Relaxed surfaces of LaIr2Si2 (I4/mmm)

Miller indices refer to the conventional cell with roughly a = 4.1 Å, c = 10.3 Å. A slab's termination, or an adsorbate's site, needn't be the most stable one. Unless it was free, the lattice is the bulk crystal's, which may come from another functional.

A (001) slab (12 Ir, 6 La and 12 Si atoms), relaxed in r2SCAN:
30
Lattice="4.1267 0 0 0 8.2533 0 0 0 31.1953" pbc="T T F"
La 0 8.249 8.092
Si 2.063 2.081 9.171
Si 2.063 6.176 9.17
Ir 0 2.065 10.433
Ir 2.063 4.128 10.442
Ir 0 6.189 10.433
Ir 2.063 0.002 10.467
Si 0 4.126 11.637
Si 0 0.001 11.68
La 2.063 2.064 13.023
La 2.063 6.19 13.021
Si 0 4.13 14.347
Si 0 8.252 14.343
Ir 0 2.063 15.594
Ir 2.063 4.127 15.602
Ir 0 6.192 15.6
Ir 2.063 8.252 15.595
Si 2.063 2.06 16.848
Si 2.063 6.191 16.852
La 0 0 18.174
La 0 4.125 18.173
Si 2.063 6.189 19.515
Si 2.063 2.064 19.559
Ir 0 6.188 20.728
Ir 2.063 0.001 20.762
Ir 0 2.062 20.753
Ir 2.063 4.125 20.762
Si 0 0.014 22.025
Si 0 4.109 22.025
La 2.063 6.194 23.104

A (001) slab (6 Ir, 3 La and 6 Si atoms), relaxed in r2SCAN with the first 5 atoms held:
15
Lattice="4.1267 0 0 0 4.1267 0 0 0 29.8509" pbc="T T F"
La 2.063 2.063 13.005
Si 0 0 14.35
Ir 2.063 0 15.598
Ir 0 2.063 15.598
Si 2.063 2.063 16.846
La 0 0 8.002
Si 2.063 2.063 9.138
Ir 2.063 0 10.421
Ir 0 2.063 10.421
Si 0 0 11.71
La 0 0 18.166
Si 2.063 2.063 19.555
Ir 2.063 0 20.731
Ir 0 2.063 20.731
Si 0 0 21.896

A (103) slab (12 Ir, 6 La and 12 Si atoms), relaxed in r2SCAN:
30
Lattice="4.1267 0 0 -2.0633 8.0747 0 0 0 30.2144" pbc="T T F"
Ir 2.063 1.788 8.219
Si 0 7.456 8.243
La 2.063 5.077 8.391
Si 0 2.592 8.771
Ir 0 0.099 9.191
Ir 0 6.591 10.523
Si 0 4.217 10.793
La 2.063 1.792 11.124
Si 2.063 7.382 11.438
Ir 2.063 4.989 11.778
Ir 0 3.418 13.121
Si 0 1.039 13.491
La 0 6.654 13.789
Si 2.063 4.212 14.055
Ir 2.063 1.835 14.454
Ir 0 0.245 15.76
Si 2.063 5.942 16.159
La 0 3.501 16.425
Si 2.063 1.041 16.724
Ir 0 6.737 17.094
Ir 2.063 5.166 18.436
Si 2.063 2.772 18.777
La 0 0.288 19.091
Si 0 5.938 19.421
Ir 0 3.564 19.691
Ir 2.063 1.981 21.024
Si 0 7.563 21.444
La 2.063 5.077 21.823
Ir 0 0.292 21.996
Si 0 2.698 21.972

A (105) slab (24 Ir, 12 La and 24 Si atoms), relaxed in r2SCAN:
60
Lattice="8.2533 0 0 -2.0633 11.5464 0 0 0 26.7589" pbc="T T F"
La 0.007 0.144 8.038
Si 2.071 2.476 8.227
Si 6.18 2.477 8.231
Ir 2.043 4.819 8.639
Ir 6.211 4.817 8.634
Ir -0.001 2.985 9.283
Ir 4.126 2.973 9.291
Si 4.126 5.472 9.254
Si 0.001 5.49 9.41
La 2.076 7.925 9.666
La 6.176 7.904 9.676
Si -0.007 10.272 9.926
Si 4.132 10.278 9.923
Ir 2.081 1.125 10.206
Ir 6.172 1.126 10.205
Ir 6.189 10.845 11.091
Ir 2.062 10.853 11.071
Si -0.001 1.683 11.264
Si 4.127 1.695 11.28
La 2.078 4.205 11.505
La 6.175 4.211 11.509
Si -0.003 6.623 11.777
Si 4.13 6.64 11.783
Ir -0.011 9.016 11.991
Ir 4.136 9.021 11.991
Ir 2.061 7.157 12.888
Ir 6.192 7.168 12.897
Si 2.062 9.555 13.071
Si 6.19 9.571 13.127
La 2.052 0.483 13.378
La 6.201 0.487 13.381
Si 0 2.945 13.632
Si 4.128 2.961 13.688
Ir -0.002 5.348 13.862
Ir 4.129 5.359 13.871
Ir 2.054 3.495 14.767
Ir 6.201 3.5 14.768
Si 2.06 5.876 14.976
Si 6.193 5.893 14.982
La 0.015 8.305 15.25
La 4.112 8.311 15.254
Si 2.063 10.822 15.478
Si 6.191 10.833 15.495
Ir 0.001 1.671 15.668
Ir 4.128 1.664 15.688
Ir 0.018 11.39 16.554
Ir 4.109 11.391 16.553
Si 2.058 2.238 16.836
Si 6.197 2.244 16.833
La 0.014 4.612 17.083
La 4.114 4.591 17.093
Si 6.189 7.026 17.348
Si 2.064 7.045 17.505
Ir 2.064 9.544 17.468
Ir 6.191 9.531 17.476
Ir -0.021 7.699 18.125
Ir 4.147 7.698 18.12
Si 0.01 10.039 18.528
Si 4.119 10.04 18.532
La -0.007 0.825 18.721

A (104) slab (20 Ir, 10 La and 20 Si atoms), relaxed in r2SCAN with the first 15 atoms held:
50
Lattice="4.1267 0 0 0 19.4938 0 0 0 26.6164" pbc="T T F"
Ir 2.063 7.632 12.211
Si 2.063 10.043 12.17
La 0 12.505 12.211
Ir 2.063 17.379 12.211
Si 2.063 14.968 12.251
La 2.063 1.011 13.308
Si 0 3.474 13.349
Ir 0 5.885 13.308
Ir 0 15.632 13.308
Si 0 18.043 13.267
Ir 2.063 4.138 14.406
Si 2.063 6.549 14.365
La 0 9.011 14.406
Si 2.063 11.473 14.447
Ir 2.063 13.884 14.406
Si 2.063 2.552 7.931
La 0 0.233 7.99
Ir 2.063 4.941 8.236
La 2.063 8.145 8.847
Si 0 5.655 8.895
Ir 0 3.125 8.984
Si 0 10.504 9.02
Ir 0 12.883 9.302
Si 2.063 13.615 9.923
La 0 16.045 10.022
Si 2.063 18.454 10.012
Ir 2.063 1.379 10.09
Ir 2.063 11.101 10.053
Si 0 2.038 11.118
La 2.063 4.547 11.109
Si 0 6.989 11.13
Ir 0 19.119 11.131
Ir 0 9.371 11.163
Si 0 0.007 15.546
Ir 0 2.392 15.481
Ir 0 12.143 15.456
Si 0 14.531 15.487
La 2.063 16.963 15.495
Ir 2.063 0.633 16.551
Si 2.063 3.032 16.552
Si 2.063 7.879 16.638
Ir 2.063 10.396 16.558
La 0 5.407 16.656
Ir 0 8.594 17.291
Si 0 10.98 17.593
Ir 0 18.348 17.61
La 2.063 13.354 17.75
Si 0 15.874 17.711
Ir 2.063 16.546 18.428
Si 2.063 18.91 18.576
